Relaxed structures: Fm-3m GeTe(111) on P-3m1 La2O2Se(0001)

2 cells of GeTe(111) on 2 of La2O2Se(0001), with [10-1] along [11-20]; the film is strained by −3.1% and −3.1% in the plane and +3.0% along its normal. The learned potential PET-MAD placed the film on the substrate, for up to three pairs of terminations. DFT then relaxed up to 6 Å on each side of the interface, with the rest of the substrate held and the rest of the film rigid, and the same atoms of each slab alone.

The interface (14 Ge, 12 La, 12 O, 6 Se and 14 Te atoms), relaxed in r2SCAN+rVV10:
58
Lattice="4.074 0 0 0 7.0564 0 0 0 60.48" pbc="T T F"
O 4.072 2.351 7.433
O 2.035 5.879 7.433
La 2.034 1.176 7.977
La 4.071 4.704 7.977
Se 4.073 0.003 10.057
Se 2.036 3.531 10.057
La 0 2.352 12.131
La 2.037 5.88 12.131
O 2.037 1.176 12.761
O 0 4.704 12.761
O 0 2.352 14.531
O 2.037 5.88 14.531
La 2.037 1.176 15.161
La 0 4.704 15.161
Se 0 0 17.222
Se 2.037 3.528 17.222
La 0 2.352 19.283
La 2.037 5.88 19.283
O 2.037 1.176 19.914
O 0 4.704 19.914
O 0 2.352 21.684
O 2.037 5.88 21.684
La 2.035 1.177 22.314
La 4.073 4.705 22.315
Se 4.072 0.009 24.378
Se 2.035 3.522 24.372
La 2.034 5.867 26.411
La 4.072 2.373 26.455
O 4.072 4.69 26.941
O 2.034 1.195 27.007
Ge 4.066 0.01 28.909
Te 4.066 2.4 30.198
Te 2.03 5.757 30.218
Ge 2.028 1.219 31.759
Ge 4.064 4.728 32.272
Te 2.028 3.472 33.767
Te 4.065 7.051 33.821
Ge 4.065 2.355 35.547
Ge 2.028 5.883 35.547
Te 2.028 1.179 37.314
Te 4.065 4.707 37.314
Ge 4.065 0.003 39.082
Ge 2.028 3.531 39.082
Te 4.065 2.355 40.849
Te 2.028 5.883 40.849
Ge 2.028 1.179 42.616
Ge 4.065 4.707 42.616
Te 4.065 0.003 44.383
Te 2.028 3.531 44.383
Ge 4.065 2.355 46.151
Ge 2.028 5.883 46.151
Te 4.067 4.739 47.874
Te 2.027 1.208 47.979
Ge 4.064 6.998 49.479
Ge 2.028 3.507 49.96
Te 4.065 2.384 51.523
Te 2.03 5.957 51.583
Ge 4.066 4.71 52.983

The strained slab of Fm-3m GeTe(111) alone (14 Ge and 14 Te atoms), relaxed in r2SCAN+rVV10:
28
Lattice="4.074 0 0 0 7.0564 0 0 0 38.4" pbc="T T F"
Ge 4.06 0.024 7.198
Te 4.059 2.397 8.554
Te 2.023 5.806 8.55
Ge 2.023 1.24 10.121
Ge 4.059 4.729 10.618
Te 2.022 3.479 12.109
Te 4.059 0.01 12.173
Ge 4.058 2.368 13.898
Ge 2.021 5.896 13.898
Te 2.021 1.191 15.665
Te 4.058 4.72 15.665
Ge 4.058 0.015 17.433
Ge 2.021 3.543 17.433
Te 4.058 2.368 19.2
Te 2.021 5.896 19.2
Ge 2.021 1.191 20.967
Ge 4.058 4.72 20.967
Te 4.058 0.015 22.735
Te 2.021 3.543 22.735
Ge 4.058 2.368 24.502
Ge 2.021 5.896 24.502
Te 4.061 4.752 26.226
Te 2.021 1.221 26.331
Ge 4.058 7.01 27.83
Ge 2.022 3.519 28.311
Te 4.059 2.397 29.874
Te 2.023 5.97 29.934
Ge 4.06 4.722 31.334
